NaAg3I4 (P-43m)

NaAg3I4 was modelled from LiAg3I4 (P-43m; itself a randomly generated crystal) by replacing Li by Na.

We optimised the atoms and lattice with plane-wave PBEsol in GPAW, keeping the symmetry. We then ran the hybrid HSE06@PBE (GPAW) and r2SCAN (Quantum ESPRESSO) on the result. For comparison we relaxed it with the machine-learned potential PET-MAD-S 1.6.

Computing times, on virtual CPUs of a shared server
Method | k-points | One run
PBEsol (GPAW) | 4×4×4 | 89 s on 2 CPUs
r2SCAN (Quantum ESPRESSO) | 4×4×4 | not given
HSE06@PBE (GPAW) | 2×2×2 | 71 s on 2 CPUs
PET-MAD-S 1.6 | n/a | under 1 s on 1 CPU
One run is the wall time to compute the 8-atom cell from scratch, at fixed geometry with those k-points, plus any analysis of its bands, orbitals and charges, which differs between methods.

Spin-orbit coupling is left out of the properties listed below, though the crystal holds I. The formation energy's elemental references include the I2 molecule.

data_NaAg3I4
_symmetry_space_group_name_H-M 'P-43m'
_symmetry_Int_Tables_number 215
_cell_length_a 6.601
_cell_length_b 6.601
_cell_length_c 6.601
_cell_angle_alpha 90
_cell_angle_beta 90
_cell_angle_gamma 90
loop_
_atom_site_label
_atom_site_fract_x
_atom_site_fract_y
_atom_site_fract_z
Na1 0.5 0.5 0.5
Ag1 0 0 0.5
I1 0.2366 0.2366 0.7634

Na has 4 I at 3.01 Å; Ag has 4 I at 2.81 Å.

Property | Method and value
Band gap (eV) | PBEsol gives 1.69, HSE06@PBE gives 2.90, r2SCAN gives 2.25
Formation energy (eV/atom) | PBEsol gives −0.591, PET-MAD-S 1.6 gives −0.688
Volume per atom (Å³) | PBEsol gives 35.95, PET-MAD-S 1.6 gives 37.35
Bulk modulus (GPa) | PBEsol gives 26, PET-MAD-S 1.6 gives 22
Harmonic-mean electron mass (m_e) | PBEsol gives 0.209, r2SCAN gives 0.243
Harmonic-mean hole mass (m_e) | PBEsol gives 0.52, r2SCAN gives 0.61
Shear modulus (GPa) | PBEsol gives 4, PET-MAD-S 1.6 gives 3

In PBEsol the gap is direct; the valence edge is mainly I p and Ag d; the conduction edge is mainly Ag s and I s.

At 0 K, PBEsol finds no imaginary vibration at the zone centre.